Relaxed structures: Pm-3m ThRh3(100) on F-43m ZnS(110)

6 cells of ThRh3(100) on 5 of ZnS(110), with [012] along [1-11]; the film is strained by +3.7% and −2.2% in the plane and −0.5% along its normal. The learned potential PET-MAD placed the film on the substrate, for up to three pairs of terminations. DFT then relaxed up to 6 Å on each side of the interface, with the rest of the substrate held and the rest of the film rigid, and the same atoms of each slab alone.

The interface (54 Rh, 50 S, 18 Th and 50 Zn atoms), relaxed in r2SCAN+rVV10:
172
Lattice="-7.595 5.3705 0 -3.7975 -10.7409 0 0 0 43.2" pbc="T T F"
S -7.597 -6.62 7.054
S -3.799 -6.62 7.054
S -7.597 -1.25 7.054
S -3.799 -1.25 7.054
S -7.597 4.121 7.054
Zn -5.699 -7.673 7.62
Zn -9.497 -2.303 7.62
Zn -5.699 -2.303 7.62
Zn -1.902 -2.303 7.62
Zn -5.699 3.068 7.62
Zn -7.593 -5.374 8.995
Zn -3.796 -5.375 8.995
Zn -7.593 -0.004 8.995
Zn -3.796 -0.004 8.995
Zn -7.593 5.366 8.995
S -5.695 -9.398 9.096
S -9.493 -4.027 9.096
S -5.695 -4.027 9.096
S -1.898 -4.027 9.096
S -5.695 1.343 9.096
Zn -5.695 -8.045 11.002
S -7.594 -6.694 10.953
S -3.796 -6.694 10.953
Zn -9.493 -2.675 11.002
Zn -5.695 -2.675 11.002
Zn -1.898 -2.675 11.002
S -7.594 -1.324 10.953
S -3.796 -1.323 10.953
Zn -5.695 2.696 11.002
S -7.594 4.047 10.953
Zn -7.595 -5.37 12.873
Zn -3.797 -5.37 12.873
S -9.494 -4.028 12.873
S -5.696 -4.028 12.873
S -1.899 -4.028 12.873
Zn -7.595 0 12.873
Zn -3.797 0 12.873
Zn 0 0 12.873
S -5.696 1.343 12.873
S -1.899 1.343 12.873
Zn -5.696 -8.056 14.772
S -7.595 -6.713 14.772
S -3.797 -6.713 14.772
Zn -9.494 -2.685 14.772
Zn -5.696 -2.685 14.772
Zn -1.899 -2.685 14.772
S -7.595 -1.343 14.772
S -3.797 -1.343 14.772
Zn -5.696 2.685 14.772
S -7.595 4.028 14.772
Zn -7.595 -5.37 16.671
Zn -3.797 -5.37 16.671
S -9.494 -4.028 16.671
S -5.696 -4.028 16.671
S -1.899 -4.028 16.671
Zn -7.595 0 16.671
Zn -3.797 0 16.671
Zn 0 0 16.671
S -5.696 1.343 16.671
S -1.899 1.343 16.671
Zn -5.696 -8.056 18.569
S -7.595 -6.713 18.569
S -3.797 -6.713 18.569
Zn -9.494 -2.685 18.569
Zn -5.696 -2.685 18.569
Zn -1.899 -2.685 18.569
S -7.595 -1.343 18.569
S -3.797 -1.343 18.569
Zn -5.696 2.685 18.569
S -7.595 4.028 18.569
Zn -7.606 -5.329 20.442
Zn -3.841 0.033 20.419
S -5.755 1.316 20.402
S -1.912 1.322 20.423
Zn -3.771 -5.319 20.466
S -9.528 -4.039 20.453
S -5.709 -4.025 20.501
Zn -7.661 0.011 20.465
Zn -0.033 -0.045 20.502
S -1.904 -3.934 20.586
Zn -5.853 2.818 22.126
S -7.623 -6.796 22.241
Zn -5.645 -8.018 22.265
Zn -9.588 -2.656 22.275
S -7.66 -1.375 22.335
S -3.974 -1.361 22.268
S -3.804 -6.59 22.407
Zn -1.892 -2.395 22.42
Zn -5.834 -2.801 22.481
S -7.589 4.224 22.498
Zn -4.079 0.116 23.985
S -5.6 -9.454 24.08
S -6.029 1.5 24.09
Zn -7.525 -6.959 24.514
S -9.726 -3.61 24.454
Zn -7.641 -0.429 24.453
S -6.071 -4.117 24.649
Zn -3.405 -5.934 24.665
S -2.335 -2.769 24.838
Zn -10.529 -5.52 25.535
Rh -4.144 -8.496 25.581
Rh -8.049 -4.791 25.721
Rh -5.59 -6.183 25.923
Rh -4.204 -3.675 25.878
Rh -6.661 -2.334 25.928
Rh -9.229 -1.893 25.876
Rh -3.18 1.617 25.881
Rh -5.634 2.952 25.882
Rh -5.701 0.207 26.039
Rh -3.309 -1.075 26.121
Rh -9.182 0.784 26.055
Rh -8.243 3.4 26.135
Th -1.46 0.107 27.928
Th -7.267 -7.107 27.957
Th -3.38 -5.446 27.995
Rh -4.367 -7.977 28.147
Rh -10.063 -6.255 28.055
Rh -6.229 -4.463 28.057
Th -9.085 -3.566 28.091
Rh -8.066 -0.89 28.093
Th -7.145 1.747 28.088
Rh -2.39 -2.725 28.203
Th -5.195 -1.836 28.164
Rh -4.279 0.879 28.264
Rh -6.208 -8.91 30.065
Rh -5.328 -6.229 30.074
Rh -8.147 -5.366 30.057
Rh -11 -4.442 30.079
Rh -4.294 -3.607 30.109
Rh -7.157 -2.694 30.106
Rh -10.004 -1.774 30.09
Rh -3.315 -0.889 30.111
Rh -6.235 0.001 30.134
Rh -9.056 0.869 30.101
Rh -5.262 2.716 30.098
Rh -8.112 3.618 30.074
Rh -4.319 -8.043 32.109
Th -7.167 -7.148 32.119
Rh -10.015 -6.253 32.109
Th -3.369 -5.358 32.119
Rh -6.218 -4.463 32.109
Th -9.066 -3.568 32.119
Rh -2.421 -2.673 32.109
Th -5.268 -1.778 32.119
Rh -8.117 -0.883 32.109
Th -1.47 0.013 32.119
Rh -4.319 0.907 32.109
Th -7.167 1.803 32.119
Rh -6.222 -8.94 34.17
Rh -5.264 -6.256 34.167
Rh -8.121 -5.359 34.17
Rh -10.96 -4.466 34.167
Rh -4.324 -3.569 34.17
Rh -7.162 -2.675 34.167
Rh -10.02 -1.779 34.17
Rh -3.365 -0.885 34.167
Rh -6.222 0.011 34.17
Rh -9.061 0.905 34.167
Rh -5.264 2.695 34.167
Rh -8.121 3.592 34.17
Rh -4.317 -8.05 36.013
Rh -10.013 -6.26 36.013
Rh -6.215 -4.47 36.013
Rh -2.418 -2.68 36.013
Rh -8.114 -0.89 36.013
Rh -4.317 0.9 36.013
Th -7.162 -7.148 36.192
Th -3.365 -5.358 36.192
Th -9.061 -3.568 36.192
Th -5.263 -1.778 36.192
Th -1.466 0.013 36.192
Th -7.162 1.803 36.192

The strained slab of Pm-3m ThRh3(100) alone (54 Rh and 18 Th atoms), relaxed in r2SCAN+rVV10:
72
Lattice="-7.595 5.3705 0 -3.7975 -10.7409 0 0 0 23.04" pbc="T T F"
Rh -3.581 -9.637 6.509
Rh -6.433 -8.716 6.495
Rh -2.65 -6.926 6.493
Rh -5.52 -6.005 6.517
Rh -8.273 -5.146 6.497
Rh -1.722 -4.221 6.512
Rh -4.535 -3.352 6.503
Rh -7.36 -2.469 6.515
Rh -0.713 -1.566 6.5
Rh -3.597 -0.678 6.517
Rh -6.379 0.236 6.495
Rh -5.52 2.958 6.516
Th -9.292 -3.359 8.34
Th -1.698 0.224 8.349
Th -7.393 -6.948 8.365
Th -3.594 -5.152 8.362
Th -5.496 -1.567 8.368
Th -7.394 1.999 8.356
Rh -4.542 -7.835 8.463
Rh -10.244 -6.046 8.493
Rh -6.445 -4.254 8.498
Rh -2.646 -2.464 8.485
Rh -8.346 -0.677 8.466
Rh -4.545 1.115 8.476
Rh -3.596 -9.619 10.426
Rh -6.438 -8.728 10.428
Rh -2.645 -6.939 10.427
Rh -5.489 -6.046 10.432
Rh -8.346 -5.145 10.428
Rh -1.694 -4.254 10.431
Rh -4.543 -3.357 10.431
Rh -7.398 -2.462 10.43
Rh -0.749 -1.564 10.427
Rh -3.59 -0.669 10.43
Rh -6.446 0.224 10.432
Rh -5.492 2.907 10.432
Rh -4.542 -7.83 12.441
Rh -10.239 -6.04 12.441
Rh -6.441 -4.25 12.441
Rh -2.644 -2.459 12.441
Rh -8.34 -0.669 12.441
Rh -4.542 1.121 12.441
Th -7.39 -6.934 12.451
Th -3.592 -5.144 12.451
Th -9.289 -3.354 12.451
Th -5.491 -1.564 12.451
Th -1.694 0.226 12.451
Th -7.39 2.016 12.451
Rh -3.588 -9.622 14.499
Rh -6.445 -8.726 14.502
Rh -2.648 -6.936 14.502
Rh -5.487 -6.042 14.499
Rh -8.344 -5.146 14.502
Rh -1.689 -4.252 14.499
Rh -4.547 -3.355 14.502
Rh -7.385 -2.462 14.499
Rh -0.749 -1.565 14.502
Rh -3.588 -0.672 14.499
Rh -6.445 0.225 14.502
Rh -5.487 2.909 14.499
Rh -4.54 -7.837 16.345
Rh -10.236 -6.046 16.345
Rh -6.438 -4.256 16.345
Rh -2.641 -2.466 16.345
Rh -8.337 -0.676 16.345
Rh -4.54 1.114 16.345
Th -7.385 -6.934 16.524
Th -3.588 -5.144 16.524
Th -9.284 -3.354 16.524
Th -5.487 -1.564 16.524
Th -1.689 0.226 16.524
Th -7.385 2.017 16.524

The interface (54 Rh, 50 S, 18 Th and 50 Zn atoms), relaxed in r2SCAN+rVV10:
172
Lattice="-7.595 5.3705 0 -3.7975 -10.7409 0 0 0 43.2" pbc="T T F"
S -7.597 -6.62 6.852
S -3.799 -6.62 6.852
S -7.597 -1.25 6.852
S -3.799 -1.25 6.852
S -7.597 4.121 6.852
Zn -5.699 -7.673 7.417
Zn -9.497 -2.303 7.417
Zn -5.699 -2.303 7.417
Zn -1.902 -2.303 7.417
Zn -5.699 3.068 7.417
Zn -7.593 -5.374 8.792
Zn -3.796 -5.375 8.792
Zn -7.593 -0.004 8.792
Zn -3.796 -0.004 8.792
Zn -7.593 5.366 8.792
S -5.695 -9.398 8.894
S -9.493 -4.027 8.894
S -5.695 -4.027 8.894
S -1.898 -4.027 8.894
S -5.695 1.343 8.894
Zn -5.695 -8.045 10.8
S -7.594 -6.694 10.751
S -3.796 -6.694 10.751
Zn -9.493 -2.675 10.8
Zn -5.695 -2.675 10.8
Zn -1.898 -2.675 10.8
S -7.594 -1.324 10.751
S -3.796 -1.323 10.751
Zn -5.695 2.696 10.8
S -7.594 4.047 10.751
Zn -7.595 -5.37 12.671
Zn -3.797 -5.37 12.671
S -9.494 -4.028 12.671
S -5.696 -4.028 12.671
S -1.899 -4.028 12.671
Zn -7.595 0 12.671
Zn -3.797 0 12.671
Zn 0 0 12.671
S -5.696 1.343 12.671
S -1.899 1.343 12.671
Zn -5.696 -8.056 14.569
S -7.595 -6.713 14.569
S -3.797 -6.713 14.569
Zn -9.494 -2.685 14.569
Zn -5.696 -2.685 14.569
Zn -1.899 -2.685 14.569
S -7.595 -1.343 14.569
S -3.797 -1.343 14.569
Zn -5.696 2.685 14.569
S -7.595 4.028 14.569
Zn -7.595 -5.37 16.468
Zn -3.797 -5.37 16.468
S -9.494 -4.028 16.468
S -5.696 -4.028 16.468
S -1.899 -4.028 16.468
Zn -7.595 0 16.468
Zn -3.797 0 16.468
Zn 0 0 16.468
S -5.696 1.343 16.468
S -1.899 1.343 16.468
Zn -5.696 -8.056 18.367
S -7.595 -6.713 18.367
S -3.797 -6.713 18.367
Zn -9.494 -2.685 18.367
Zn -5.696 -2.685 18.367
Zn -1.899 -2.685 18.367
S -7.595 -1.343 18.367
S -3.797 -1.343 18.367
Zn -5.696 2.685 18.367
S -7.595 4.028 18.367
Zn -3.779 -5.295 20.235
S -5.669 1.278 20.172
S -1.896 1.301 20.176
Zn -7.644 -5.334 20.285
S -9.547 -4.005 20.312
S -5.72 -4.019 20.29
S -1.846 -4.013 20.281
Zn -3.759 -0.07 20.32
Zn -7.592 -0.015 20.262
Zn -7.601 5.322 20.316
Zn -5.761 -7.865 21.841
Zn -5.678 2.665 21.974
S -3.67 -1.494 22.147
S -7.621 -1.36 22.133
S -3.861 -6.587 22.164
Zn -5.695 -2.662 22.191
Zn -9.572 -2.6 22.184
S -7.657 -6.637 22.27
Zn -1.785 -2.84 22.308
S -7.536 4.033 22.323
S -5.688 -9.272 23.622
S -5.466 0.998 23.637
Zn -3.672 -10.308 23.916
S -1.845 -4.254 24.209
S -9.307 -3.75 24.245
Zn -3.249 -0.411 24.18
Zn -7.379 -0.325 24.209
Zn -4.382 -5.788 24.303
S -5.752 -3.55 24.32
Zn -4.352 2.993 24.426
Th -7.413 -5.056 26.184
Rh -10.39 -4.404 26.313
Th -3.637 -3.278 26.277
Rh -6.539 -2.207 26.25
Th -9.411 -1.593 26.304
Th -7.517 3.665 26.305
Th -5.51 -8.727 26.366
Th -5.407 0.399 26.438
Rh -8.322 1.097 26.367
Rh -2.707 -0.69 26.605
Rh -4.554 -6.043 26.725
Rh -4.595 3.006 26.819
Rh -5.629 -4.147 28.29
Rh -8.346 -3.33 28.254
Rh -0.75 0.211 28.35
Rh -3.525 -7.892 28.376
Rh -6.466 -6.856 28.419
Rh -9.431 -5.907 28.383
Rh -2.605 -5.123 28.373
Rh -1.728 -2.481 28.408
Rh -4.653 -1.554 28.402
Rh -7.441 -0.648 28.352
Rh -6.598 2.054 28.419
Rh -3.549 1.14 28.488
Th -5.505 -8.69 30.426
Rh -4.577 -6.008 30.385
Th -7.445 -5.102 30.398
Th -3.651 -3.343 30.402
Rh -6.477 -2.43 30.427
Th -9.307 -1.549 30.402
Rh -2.702 -0.653 30.447
Th -5.55 0.259 30.425
Rh -4.585 2.953 30.409
Th -7.446 3.844 30.436
Rh -10.273 -4.215 30.464
Rh -8.402 1.131 30.471
Rh -3.635 -7.803 32.445
Rh -6.488 -6.905 32.436
Rh -9.331 -6.013 32.445
Rh -2.691 -5.115 32.436
Rh -5.534 -4.223 32.445
Rh -8.387 -3.325 32.436
Rh -1.736 -2.432 32.445
Rh -4.59 -1.534 32.436
Rh -7.433 -0.642 32.445
Rh -0.792 0.256 32.436
Rh -3.635 1.148 32.445
Rh -6.488 2.046 32.436
Rh -4.589 -6.008 34.435
Rh -10.285 -4.218 34.435
Rh -6.488 -2.428 34.435
Rh -2.69 -0.638 34.435
Rh -8.386 1.152 34.435
Rh -4.589 2.942 34.435
Th -5.532 -8.689 34.503
Th -7.431 -5.109 34.503
Th -3.634 -3.319 34.503
Th -9.33 -1.528 34.503
Th -5.532 0.262 34.503
Th -7.431 3.842 34.503
Rh -3.627 -7.815 36.344
Rh -6.509 -6.907 36.347
Rh -9.323 -6.024 36.344
Rh -2.711 -5.117 36.347
Rh -5.525 -4.234 36.344
Rh -8.408 -3.327 36.347
Rh -1.728 -2.444 36.344
Rh -4.61 -1.537 36.347
Rh -7.424 -0.654 36.344
Rh -0.813 0.253 36.347
Rh -3.627 1.136 36.344
Rh -6.509 2.043 36.347

The strained slab of Pm-3m ThRh3(100) alone (54 Rh and 18 Th atoms), relaxed in r2SCAN+rVV10:
72
Lattice="-7.595 5.3705 0 -3.7975 -10.7409 0 0 0 23.04" pbc="T T F"
Th -5.537 -8.686 6.515
Th -7.436 -5.105 6.515
Th -3.638 -3.316 6.515
Th -9.335 -1.525 6.515
Th -5.537 0.265 6.516
Th -7.436 3.846 6.515
Rh -4.589 -6.005 6.71
Rh -10.286 -4.216 6.711
Rh -6.488 -2.427 6.711
Rh -2.69 -0.635 6.71
Rh -8.386 1.156 6.711
Rh -4.588 2.947 6.711
Rh -3.638 -7.794 8.537
Rh -6.488 -6.898 8.523
Rh -9.334 -6.004 8.537
Rh -2.691 -5.107 8.522
Rh -5.536 -4.214 8.537
Rh -8.388 -3.318 8.522
Rh -1.739 -2.423 8.537
Rh -4.59 -1.528 8.522
Rh -7.435 -0.633 8.536
Rh -0.793 0.263 8.522
Rh -3.638 1.157 8.536
Rh -6.488 2.053 8.522
Th -5.538 -8.687 10.581
Rh -4.589 -6.002 10.605
Th -7.437 -5.106 10.581
Rh -10.285 -4.213 10.605
Th -3.639 -3.316 10.581
Rh -6.488 -2.423 10.605
Th -9.336 -1.526 10.58
Rh -2.69 -0.632 10.605
Th -5.538 0.264 10.58
Rh -8.387 1.158 10.605
Rh -4.589 2.948 10.605
Th -7.437 3.844 10.581
Rh -3.638 -7.793 12.61
Rh -6.491 -6.895 12.601
Rh -9.334 -6.003 12.61
Rh -2.693 -5.105 12.601
Rh -5.536 -4.213 12.61
Rh -8.39 -3.315 12.601
Rh -1.739 -2.423 12.61
Rh -4.592 -1.525 12.601
Rh -7.435 -0.633 12.61
Rh -0.795 0.265 12.601
Rh -3.638 1.157 12.61
Rh -6.491 2.055 12.601
Rh -4.591 -5.999 14.599
Rh -10.288 -4.209 14.599
Rh -6.49 -2.419 14.599
Rh -2.693 -0.629 14.599
Rh -8.389 1.162 14.599
Rh -4.591 2.952 14.599
Th -5.535 -8.68 14.668
Th -7.434 -5.099 14.668
Th -3.636 -3.309 14.668
Th -9.332 -1.519 14.668
Th -5.535 0.271 14.668
Th -7.434 3.851 14.668
Rh -3.629 -7.805 16.509
Rh -6.511 -6.898 16.512
Rh -9.325 -6.015 16.509
Rh -2.714 -5.108 16.512
Rh -5.528 -4.225 16.509
Rh -8.41 -3.317 16.512
Rh -1.73 -2.435 16.509
Rh -4.613 -1.527 16.512
Rh -7.426 -0.644 16.509
Rh -0.815 0.263 16.512
Rh -3.629 1.146 16.509
Rh -6.511 2.053 16.512
